Relaxed surfaces of ZnGeP2 (I-42d)

Miller indices refer to the conventional cell with roughly a = 5.5 Å, c = 10.8 Å. A slab's termination, or an adsorbate's site, needn't be the most stable one. Unless it was free, the lattice is the bulk crystal's, which may come from another functional.

A (102) slab with H added as an adsorbate (8 Ge, 1 H, 16 P and 8 Zn atoms, net moment 1 μB), relaxed in r2SCAN+rVV10 with the first 16 atoms held:
33
Lattice="5.4293 0 0 0 15.2428 0 0 0 19.6844" pbc="T T F"
P 4.05 1.955 5.418
P 4.156 5.685 5.524
P 3.953 13.325 5.507
P 4.068 9.428 5.585
Zn 5.196 11.479 6.103
Zn 5.156 15.225 6.099
Ge 5.153 3.699 6.168
Ge 5.205 7.572 6.236
Zn 2.775 5.671 7.515
Ge 2.921 13.318 7.539
Zn 2.905 1.834 7.55
Ge 2.819 9.553 7.554
P 1.498 11.437 7.646
P 1.491 15.189 7.634
P 1.45 3.745 7.682
P 1.491 7.617 7.712
P 4.207 1.819 9.536
P 4.19 5.644 9.486
P 4.156 9.473 9.503
P 4.215 13.323 9.534
Ge 0.092 3.712 9.627
Zn 0.117 11.38 9.57
Ge 0.21 15.193 9.632
Zn 0.097 7.58 9.662
Ge 2.481 5.665 10.986
Zn 2.474 1.801 11.076
Zn 2.522 13.453 11.112
Ge 2.827 9.371 11.381
P 1.578 11.316 11.437
P 1.328 3.811 11.602
P 1.429 7.528 11.674
P 1.199 15.22 11.702
H 0.829 11.177 12.63

A (102) slab with H added as an adsorbate (8 Ge, 1 H, 16 P and 8 Zn atoms), relaxed in r2SCAN+rVV10 with the first 16 atoms held:
33
Lattice="5.4293 0 0 0 15.2428 0 0 0 19.6844" pbc="T T F"
P 4.05 1.955 5.418
P 4.156 5.685 5.524
P 3.953 13.325 5.507
P 4.068 9.428 5.585
Zn 5.196 11.479 6.103
Zn 5.156 15.225 6.099
Ge 5.153 3.699 6.168
Ge 5.205 7.572 6.236
Zn 2.775 5.671 7.515
Ge 2.921 13.318 7.539
Zn 2.905 1.834 7.55
Ge 2.819 9.553 7.554
P 1.498 11.437 7.646
P 1.491 15.189 7.634
P 1.45 3.745 7.682
P 1.491 7.617 7.712
P 4.232 1.854 9.544
P 4.2 5.651 9.46
P 4.147 9.488 9.511
Ge 0.137 15.177 9.539
Ge 0.147 3.752 9.64
P 4.202 13.276 9.554
Zn 0.114 7.58 9.687
Zn 0.202 11.377 9.653
Ge 2.52 5.701 10.987
Ge 2.405 9.489 10.996
Zn 2.529 1.984 11.075
Zn 2.47 13.03 11.081
P 1.513 15.157 11.433
P 1.331 3.862 11.657
P 1.452 7.553 11.717
P 1.285 11.234 11.814
H 0.471 15.235 12.388

A (102) slab with H added as an adsorbate (8 Ge, 1 H, 16 P and 8 Zn atoms, net moment 1 μB), relaxed in r2SCAN+rVV10 with the first 16 atoms held:
33
Lattice="5.4293 0 0 0 15.2428 0 0 0 19.6844" pbc="T T F"
P 4.05 1.955 5.418
P 4.156 5.685 5.524
P 3.953 13.325 5.507
P 4.068 9.428 5.585
Zn 5.196 11.479 6.103
Zn 5.156 15.225 6.099
Ge 5.153 3.699 6.168
Ge 5.205 7.572 6.236
Zn 2.775 5.671 7.515
Ge 2.921 13.318 7.539
Zn 2.905 1.834 7.55
Ge 2.819 9.553 7.554
P 1.498 11.437 7.646
P 1.491 15.189 7.634
P 1.45 3.745 7.682
P 1.491 7.617 7.712
P 4.258 1.875 9.545
P 4.141 5.63 9.46
P 4.142 9.475 9.507
P 4.219 13.29 9.543
Zn 0.182 11.357 9.643
Ge 0.17 15.195 9.584
Ge 0.147 3.803 9.652
Zn 0.06 7.535 9.674
Ge 2.407 9.425 11.03
Zn 2.524 1.968 11.067
Zn 2.469 12.996 11.062
Ge 2.789 5.645 11.351
P 1.572 15.128 11.415
P 1.331 3.851 11.634
P 1.404 7.504 11.648
P 1.287 11.191 11.784
H 3.719 5.583 12.571

A (102) slab (8 Ge, 16 P and 8 Zn atoms), relaxed in r2SCAN+rVV10 with the first 16 atoms held:
32
Lattice="5.4293 0 0 0 15.2428 0 0 0 19.6844" pbc="T T F"
P 4.05 1.955 5.418
P 4.156 5.685 5.524
P 3.953 13.325 5.507
P 4.068 9.428 5.585
Zn 5.196 11.479 6.103
Zn 5.156 15.225 6.099
Ge 5.153 3.699 6.168
Ge 5.205 7.572 6.236
Zn 2.775 5.671 7.515
Ge 2.921 13.318 7.539
Zn 2.905 1.834 7.55
Ge 2.819 9.553 7.554
P 1.498 11.437 7.646
P 1.491 15.189 7.634
P 1.45 3.745 7.682
P 1.491 7.617 7.712
P 4.214 1.815 9.538
P 4.206 5.634 9.472
P 4.164 9.508 9.502
P 4.206 13.305 9.55
Ge 0.106 3.698 9.63
Zn 0.192 11.418 9.634
Ge 0.205 15.175 9.644
Zn 0.06 7.581 9.669
Ge 2.491 5.682 10.948
Ge 2.438 9.553 11.017
Zn 2.482 1.775 11.08
Zn 2.442 13.269 11.086
P 1.356 3.824 11.6
P 1.44 7.567 11.66
P 1.239 15.17 11.675
P 1.336 11.297 11.767

A (102) slab (8 Ge, 16 P and 8 Zn atoms), relaxed in HSE06+D4 with the first 16 atoms held:
32
Lattice="5.4293 0 0 0 15.2428 0 0 0 19.6844" pbc="T T F"
P 4.05 1.955 5.418
P 4.156 5.685 5.524
P 3.953 13.325 5.507
P 4.068 9.428 5.585
Zn 5.196 11.479 6.103
Zn 5.156 15.225 6.099
Ge 5.153 3.699 6.168
Ge 5.205 7.572 6.236
Zn 2.775 5.671 7.515
Ge 2.921 13.318 7.539
Zn 2.905 1.834 7.55
Ge 2.819 9.553 7.554
P 1.498 11.437 7.646
P 1.491 15.189 7.634
P 1.45 3.745 7.682
P 1.491 7.617 7.712
P 4.231 1.811 9.53
P 4.222 5.612 9.456
P 4.157 9.491 9.479
P 4.2 13.318 9.528
Ge 0.112 3.686 9.609
Zn 0.175 11.419 9.628
Ge 0.21 15.171 9.625
Zn 0.06 7.568 9.671
Ge 2.501 5.671 10.906
Ge 2.442 9.536 10.986
Zn 2.487 1.759 11.078
Zn 2.441 13.259 11.086
P 1.348 3.835 11.569
P 1.478 7.548 11.653
P 1.213 15.16 11.662
P 1.339 11.258 11.759

A (102) slab with H added as an adsorbate (8 Ge, 1 H, 16 P and 8 Zn atoms, net moment 1 μB), relaxed in HSE06+D4 with the first 16 atoms held:
33
Lattice="5.4293 0 0 0 15.2428 0 0 0 19.6844" pbc="T T F"
P 4.05 1.955 5.418
P 4.156 5.685 5.524
P 3.953 13.325 5.507
P 4.068 9.428 5.585
Zn 5.196 11.479 6.103
Zn 5.156 15.225 6.099
Ge 5.153 3.699 6.168
Ge 5.205 7.572 6.236
Zn 2.775 5.671 7.515
Ge 2.921 13.318 7.539
Zn 2.905 1.834 7.55
Ge 2.819 9.553 7.554
P 1.498 11.437 7.646
P 1.491 15.189 7.634
P 1.45 3.745 7.682
P 1.491 7.617 7.712
P 4.254 1.873 9.536
P 4.155 5.608 9.457
P 4.133 9.47 9.491
P 4.206 13.295 9.523
Ge 0.132 15.193 9.521
Ge 0.149 3.787 9.632
Zn 0.172 11.37 9.635
Zn 0.062 7.528 9.669
Ge 2.404 9.422 11.004
Zn 2.534 1.983 11.079
Zn 2.483 13.002 11.072
Ge 2.783 5.64 11.321
P 1.498 15.134 11.398
P 1.312 3.864 11.626
P 1.438 7.501 11.654
P 1.289 11.18 11.78
H 0.48 15.213 12.378

A (102) slab with H added as an adsorbate (8 Ge, 1 H, 16 P and 8 Zn atoms, net moment 1 μB), relaxed in HSE06+D4 with the first 16 atoms held:
33
Lattice="5.4293 0 0 0 15.2428 0 0 0 19.6844" pbc="T T F"
P 4.05 1.955 5.418
P 4.156 5.685 5.524
P 3.953 13.325 5.507
P 4.068 9.428 5.585
Zn 5.196 11.479 6.103
Zn 5.156 15.225 6.099
Ge 5.153 3.699 6.168
Ge 5.205 7.572 6.236
Zn 2.775 5.671 7.515
Ge 2.921 13.318 7.539
Zn 2.905 1.834 7.55
Ge 2.819 9.553 7.554
P 1.498 11.437 7.646
P 1.491 15.189 7.634
P 1.45 3.745 7.682
P 1.491 7.617 7.712
P 4.222 1.815 9.527
P 4.205 5.622 9.471
P 4.149 9.458 9.477
P 4.213 13.332 9.513
Ge 0.095 3.698 9.603
Zn 0.105 11.376 9.568
Ge 0.211 15.19 9.612
Zn 0.099 7.571 9.665
Ge 2.482 5.658 10.935
Zn 2.478 1.79 11.072
Zn 2.527 13.448 11.112
Ge 2.833 9.36 11.35
P 1.582 11.29 11.428
P 1.319 3.822 11.568
P 1.46 7.51 11.672
P 1.174 15.211 11.684
H 0.853 11.139 12.629
